Relaxed structures from a DFT study of benzene adsorbed on diamond(100)-(2×1), with one H on each dimer atom

They can include metastable forms and reference structures, such as a clean host or a free molecule. Learned potentials proposed many of the starting structures, and made any amorphous part.

A slab (C134H38), relaxed in r2SCAN+rVV10 with the first 64 atoms held:
172
Lattice="10.0616 0 0 0 10.0616 0 0 0 29" pbc="T T F"
H 0 0.053 5.001
H 2.515 0.054 5
H 5.031 0.055 5
H 7.546 0.054 5
H 0 2.539 5.028
H 2.516 2.54 5.028
H 5.031 2.541 5.029
H 7.546 2.54 5.028
H 0 5.085 5
H 2.516 5.085 5
H 5.031 5.085 5.001
H 7.546 5.085 5
H 0 7.57 5.028
H 2.517 7.57 5.029
H 5.031 7.57 5.028
H 7.545 7.57 5.029
C 0 0.473 6.012
C 2.515 0.473 6.011
C 5.031 0.474 6.012
C 7.546 0.473 6.011
C 0 2.096 6.029
C 2.515 2.097 6.029
C 5.031 2.097 6.03
C 7.546 2.097 6.029
C 0 5.504 6.012
C 2.515 5.504 6.012
C 5.031 5.504 6.012
C 7.546 5.504 6.012
C 0 7.127 6.03
C 2.516 7.127 6.03
C 5.031 7.127 6.029
C 7.546 7.127 6.03
C 1.258 0.11 6.818
C 3.773 0.11 6.818
C 6.288 0.11 6.818
C 8.804 0.11 6.818
C 1.258 2.446 6.843
C 3.773 2.446 6.844
C 6.289 2.446 6.844
C 8.804 2.446 6.843
C 1.258 5.141 6.818
C 3.773 5.141 6.819
C 6.288 5.141 6.819
C 8.804 5.141 6.818
C 1.258 7.477 6.843
C 3.774 7.477 6.843
C 6.288 7.477 6.843
C 8.804 7.477 6.843
C 1.258 3.808 7.638
C 3.773 3.808 7.638
C 6.289 3.808 7.638
C 8.804 3.808 7.638
C 1.258 8.839 7.638
C 3.773 8.839 7.638
C 6.288 8.839 7.638
C 8.804 8.839 7.638
C 1.258 1.258 7.823
C 3.773 1.258 7.823
C 6.288 1.258 7.823
C 8.804 1.258 7.823
C 1.258 6.289 7.823
C 3.773 6.289 7.824
C 6.288 6.289 7.824
C 8.804 6.289 7.823
C 0 3.808 8.563
C 2.515 3.808 8.563
C 5.031 3.808 8.563
C 7.546 3.809 8.563
C 0 8.839 8.563
C 2.515 8.839 8.564
C 5.03 8.84 8.564
C 7.546 8.84 8.563
C 0 1.261 8.675
C 2.515 1.261 8.675
C 5.03 1.261 8.675
C 7.546 1.261 8.675
C 0 6.292 8.675
C 2.515 6.292 8.675
C 5.031 6.292 8.675
C 7.546 6.292 8.675
C 0 2.555 9.456
C 2.515 2.555 9.457
C 5.031 2.556 9.457
C 7.546 2.556 9.456
C 0 7.587 9.457
C 2.515 7.587 9.457
C 5.031 7.587 9.457
C 7.546 7.587 9.457
C 0 0.008 9.569
C 2.515 0.008 9.569
C 5.031 0.008 9.569
C 7.546 0.009 9.569
C 0 5.039 9.568
C 2.515 5.039 9.569
C 5.031 5.039 9.569
C 7.546 5.039 9.568
C 1.258 2.558 10.308
C 3.773 2.558 10.308
C 6.288 2.559 10.308
C 8.804 2.559 10.307
C 1.258 7.589 10.309
C 3.773 7.589 10.309
C 6.288 7.589 10.308
C 8.804 7.589 10.308
C 1.258 0.009 10.495
C 3.773 0.009 10.495
C 6.289 0.009 10.495
C 8.804 0.009 10.495
C 1.258 5.04 10.494
C 3.773 5.039 10.494
C 6.289 5.039 10.494
C 8.804 5.039 10.493
C 1.257 1.371 11.29
C 3.773 1.371 11.29
C 6.289 1.372 11.289
C 8.804 1.372 11.289
C 1.258 3.707 11.313
C 3.773 3.707 11.313
C 6.289 3.707 11.312
C 8.804 3.707 11.312
C 1.258 6.401 11.29
C 3.773 6.401 11.29
C 6.289 6.401 11.288
C 8.804 6.401 11.288
C 1.258 8.738 11.314
C 3.773 8.738 11.314
C 6.289 8.738 11.314
C 8.804 8.738 11.313
C -0.001 1.723 12.103
C 2.515 1.722 12.103
C 5.032 1.723 12.103
C 7.546 1.723 12.102
C 0 3.346 12.119
C 2.515 3.345 12.119
C 5.031 3.345 12.119
C 7.547 3.345 12.12
C -0.001 6.751 12.102
C 2.515 6.752 12.103
C 5.032 6.751 12.103
C 7.546 6.751 12.102
C 0 8.374 12.12
C 2.515 8.375 12.12
C 5.031 8.375 12.12
C 7.546 8.374 12.12
H 2.516 1.28 13.106
H 5.034 1.282 13.106
H 7.546 1.286 13.105
H 10.059 1.283 13.107
H 2.515 3.765 13.131
H 5.035 3.765 13.13
H 7.548 3.764 13.13
H 10.057 3.766 13.129
H 2.515 6.31 13.105
H 5.035 6.308 13.105
H 7.547 6.304 13.1
H 10.058 6.307 13.104
H -0.001 8.795 13.131
H 2.515 8.795 13.132
H 5.032 8.795 13.132
H 7.546 8.795 13.131
H 9.844 2.736 15.74
C 8.877 3.226 15.738
C 6.396 4.482 15.716
C 8.801 4.614 15.702
H 5.429 4.972 15.703
C 7.561 5.243 15.695
H 9.709 5.206 15.678
H 7.502 6.325 15.668
H 7.772 1.384 15.793
H 5.565 2.502 15.762
C 7.713 2.466 15.766
C 6.473 3.094 15.751

A slab (C134H38), relaxed in r2SCAN+rVV10 with the first 64 atoms held:
172
Lattice="10.0616 0 0 0 10.0616 0 0 0 29" pbc="T T F"
H 0 0.053 5.001
H 2.515 0.054 5
H 5.031 0.055 5
H 7.546 0.054 5
H 0 2.539 5.028
H 2.516 2.54 5.028
H 5.031 2.541 5.029
H 7.546 2.54 5.028
H 0 5.085 5
H 2.516 5.085 5
H 5.031 5.085 5.001
H 7.546 5.085 5
H 0 7.57 5.028
H 2.517 7.57 5.029
H 5.031 7.57 5.028
H 7.545 7.57 5.029
C 0 0.473 6.012
C 2.515 0.473 6.011
C 5.031 0.474 6.012
C 7.546 0.473 6.011
C 0 2.096 6.029
C 2.515 2.097 6.029
C 5.031 2.097 6.03
C 7.546 2.097 6.029
C 0 5.504 6.012
C 2.515 5.504 6.012
C 5.031 5.504 6.012
C 7.546 5.504 6.012
C 0 7.127 6.03
C 2.516 7.127 6.03
C 5.031 7.127 6.029
C 7.546 7.127 6.03
C 1.258 0.11 6.818
C 3.773 0.11 6.818
C 6.288 0.11 6.818
C 8.804 0.11 6.818
C 1.258 2.446 6.843
C 3.773 2.446 6.844
C 6.289 2.446 6.844
C 8.804 2.446 6.843
C 1.258 5.141 6.818
C 3.773 5.141 6.819
C 6.288 5.141 6.819
C 8.804 5.141 6.818
C 1.258 7.477 6.843
C 3.774 7.477 6.843
C 6.288 7.477 6.843
C 8.804 7.477 6.843
C 1.258 3.808 7.638
C 3.773 3.808 7.638
C 6.289 3.808 7.638
C 8.804 3.808 7.638
C 1.258 8.839 7.638
C 3.773 8.839 7.638
C 6.288 8.839 7.638
C 8.804 8.839 7.638
C 1.258 1.258 7.823
C 3.773 1.258 7.823
C 6.288 1.258 7.823
C 8.804 1.258 7.823
C 1.258 6.289 7.823
C 3.773 6.289 7.824
C 6.288 6.289 7.824
C 8.804 6.289 7.823
C 0 3.809 8.563
C 2.515 3.809 8.563
C 5.031 3.809 8.563
C 7.546 3.809 8.563
C 0 8.839 8.563
C 2.515 8.839 8.563
C 5.031 8.839 8.563
C 7.546 8.839 8.563
C 0 1.261 8.675
C 2.515 1.261 8.675
C 5.031 1.261 8.675
C 7.546 1.261 8.675
C 0 6.292 8.675
C 2.515 6.292 8.675
C 5.031 6.292 8.675
C 7.546 6.292 8.675
C 0 2.555 9.456
C 2.515 2.555 9.457
C 5.031 2.556 9.457
C 7.546 2.556 9.457
C 0 7.587 9.456
C 2.515 7.587 9.456
C 5.031 7.587 9.457
C 7.546 7.587 9.457
C 0 0.008 9.569
C 2.515 0.008 9.569
C 5.031 0.008 9.569
C 7.546 0.008 9.569
C 0 5.039 9.568
C 2.515 5.039 9.568
C 5.031 5.039 9.569
C 7.546 5.039 9.569
C 1.258 2.558 10.308
C 3.773 2.558 10.308
C 6.288 2.558 10.309
C 8.804 2.558 10.308
C 1.258 7.589 10.308
C 3.773 7.589 10.308
C 6.289 7.589 10.308
C 8.804 7.589 10.308
C 1.258 0.008 10.494
C 3.773 0.009 10.494
C 6.288 0.009 10.494
C 8.804 0.009 10.494
C 1.258 5.04 10.493
C 3.773 5.04 10.494
C 6.288 5.04 10.494
C 8.804 5.04 10.493
C 1.258 1.371 11.289
C 3.773 1.371 11.289
C 6.288 1.371 11.29
C 8.804 1.371 11.29
C 1.258 3.707 11.312
C 3.773 3.707 11.312
C 6.288 3.708 11.313
C 8.804 3.707 11.313
C 1.258 6.402 11.288
C 3.773 6.402 11.288
C 6.288 6.402 11.289
C 8.804 6.401 11.289
C 1.258 8.737 11.313
C 3.773 8.737 11.313
C 6.288 8.738 11.314
C 8.804 8.737 11.314
C 0 1.722 12.103
C 2.515 1.723 12.102
C 5.03 1.722 12.103
C 7.546 1.722 12.103
C 0.001 3.345 12.119
C 2.515 3.346 12.119
C 5.03 3.345 12.12
C 7.546 3.345 12.119
C 0 6.75 12.101
C 2.515 6.751 12.103
C 5.031 6.751 12.101
C 7.546 6.752 12.102
C 0.001 8.373 12.12
C 2.516 8.373 12.119
C 5.03 8.373 12.119
C 7.546 8.374 12.12
H 0 1.28 13.105
H 2.515 1.28 13.105
H 5.03 1.28 13.105
H 7.546 1.28 13.105
H 0.003 3.768 13.129
H 2.514 3.771 13.126
H 5.028 3.768 13.13
H 7.546 3.765 13.131
H 0.004 6.308 13.102
H 2.515 6.312 13.104
H 5.027 6.311 13.103
H 7.546 6.309 13.104
H 0.003 8.791 13.133
H 2.516 8.79 13.131
H 5.029 8.792 13.131
H 7.546 8.794 13.131
H 3.224 3.826 15.65
H 0.827 4.44 15.677
C 2.932 4.87 15.683
C 1.585 5.215 15.699
H 4.954 5.595 15.687
C 3.904 5.864 15.704
C 1.211 6.554 15.742
C 3.53 7.203 15.744
H 0.161 6.824 15.753
C 2.183 7.548 15.767
H 4.288 7.977 15.755
H 1.891 8.591 15.797

A slab (C134H38), relaxed in r2SCAN+rVV10 with the first 64 atoms held:
172
Lattice="10.0616 0 0 0 10.0616 0 0 0 29" pbc="T T F"
H 0 0.053 5.001
H 2.515 0.054 5
H 5.031 0.055 5
H 7.546 0.054 5
H 0 2.539 5.028
H 2.516 2.54 5.028
H 5.031 2.541 5.029
H 7.546 2.54 5.028
H 0 5.085 5
H 2.516 5.085 5
H 5.031 5.085 5.001
H 7.546 5.085 5
H 0 7.57 5.028
H 2.517 7.57 5.029
H 5.031 7.57 5.028
H 7.545 7.57 5.029
C 0 0.473 6.012
C 2.515 0.473 6.011
C 5.031 0.474 6.012
C 7.546 0.473 6.011
C 0 2.096 6.029
C 2.515 2.097 6.029
C 5.031 2.097 6.03
C 7.546 2.097 6.029
C 0 5.504 6.012
C 2.515 5.504 6.012
C 5.031 5.504 6.012
C 7.546 5.504 6.012
C 0 7.127 6.03
C 2.516 7.127 6.03
C 5.031 7.127 6.029
C 7.546 7.127 6.03
C 1.258 0.11 6.818
C 3.773 0.11 6.818
C 6.288 0.11 6.818
C 8.804 0.11 6.818
C 1.258 2.446 6.843
C 3.773 2.446 6.844
C 6.289 2.446 6.844
C 8.804 2.446 6.843
C 1.258 5.141 6.818
C 3.773 5.141 6.819
C 6.288 5.141 6.819
C 8.804 5.141 6.818
C 1.258 7.477 6.843
C 3.774 7.477 6.843
C 6.288 7.477 6.843
C 8.804 7.477 6.843
C 1.258 3.808 7.638
C 3.773 3.808 7.638
C 6.289 3.808 7.638
C 8.804 3.808 7.638
C 1.258 8.839 7.638
C 3.773 8.839 7.638
C 6.288 8.839 7.638
C 8.804 8.839 7.638
C 1.258 1.258 7.823
C 3.773 1.258 7.823
C 6.288 1.258 7.823
C 8.804 1.258 7.823
C 1.258 6.289 7.823
C 3.773 6.289 7.824
C 6.288 6.289 7.824
C 8.804 6.289 7.823
C 0 3.808 8.563
C 2.516 3.809 8.563
C 5.031 3.809 8.563
C 7.546 3.809 8.563
C 0 8.839 8.563
C 2.515 8.839 8.563
C 5.031 8.839 8.563
C 7.546 8.839 8.563
C 0 1.261 8.674
C 2.516 1.261 8.675
C 5.031 1.261 8.675
C 7.546 1.261 8.675
C 0 6.292 8.675
C 2.515 6.292 8.675
C 5.031 6.292 8.676
C 7.546 6.292 8.675
C 0 2.556 9.456
C 2.515 2.556 9.456
C 5.031 2.556 9.457
C 7.546 2.556 9.456
C 0 7.586 9.457
C 2.515 7.587 9.457
C 5.031 7.587 9.457
C 7.546 7.587 9.457
C 0 0.008 9.568
C 2.515 0.008 9.568
C 5.031 0.008 9.568
C 7.546 0.008 9.568
C 0 5.039 9.569
C 2.515 5.039 9.569
C 5.031 5.039 9.569
C 7.546 5.039 9.569
C 1.258 2.558 10.307
C 3.773 2.558 10.308
C 6.288 2.558 10.308
C 8.804 2.558 10.307
C 1.258 7.589 10.308
C 3.773 7.589 10.309
C 6.289 7.589 10.309
C 8.804 7.589 10.308
C 1.258 0.009 10.493
C 3.773 0.009 10.493
C 6.288 0.009 10.494
C 8.804 0.009 10.493
C 1.258 5.039 10.494
C 3.773 5.04 10.495
C 6.289 5.04 10.495
C 8.804 5.039 10.494
C 1.257 1.371 11.288
C 3.773 1.371 11.288
C 6.289 1.371 11.289
C 8.805 1.371 11.288
C 1.258 3.706 11.313
C 3.773 3.706 11.314
C 6.289 3.706 11.314
C 8.805 3.706 11.313
C 1.258 6.402 11.289
C 3.773 6.402 11.29
C 6.289 6.402 11.29
C 8.804 6.402 11.289
C 1.257 8.738 11.312
C 3.773 8.738 11.313
C 6.289 8.738 11.313
C 8.804 8.738 11.312
C 0 1.72 12.103
C 2.515 1.72 12.101
C 5.031 1.721 12.102
C 7.547 1.72 12.101
C 0 3.342 12.119
C 2.515 3.342 12.119
C 5.031 3.343 12.12
C 7.547 3.342 12.12
C 0 6.753 12.102
C 2.515 6.753 12.103
C 5.031 6.753 12.103
C 7.547 6.753 12.103
C 0 8.376 12.119
C 2.515 8.376 12.119
C 5.031 8.376 12.119
C 7.547 8.376 12.119
H 0.001 1.281 13.104
H 2.511 1.278 13.102
H 5.031 1.278 13.104
H 7.551 1.278 13.102
H 0.001 3.759 13.131
H 2.513 3.76 13.132
H 5.031 3.763 13.131
H 7.549 3.76 13.132
H 0 6.311 13.105
H 2.515 6.311 13.105
H 5.031 6.311 13.105
H 7.547 6.311 13.105
H 0 8.801 13.127
H 2.513 8.799 13.13
H 5.031 8.796 13.131
H 7.549 8.799 13.13
H 1.224 9.049 15.637
C 9.403 0.022 15.689
C 1.485 1.119 15.716
H 2.568 1.065 15.706
H 7.687 1.315 15.746
C 8.77 1.259 15.738
H 8.815 9.174 15.655
C 0.73 10.014 15.678
C 0.852 2.356 15.763
C 9.525 2.426 15.775
H 1.442 3.265 15.786
H 9.032 3.391 15.808
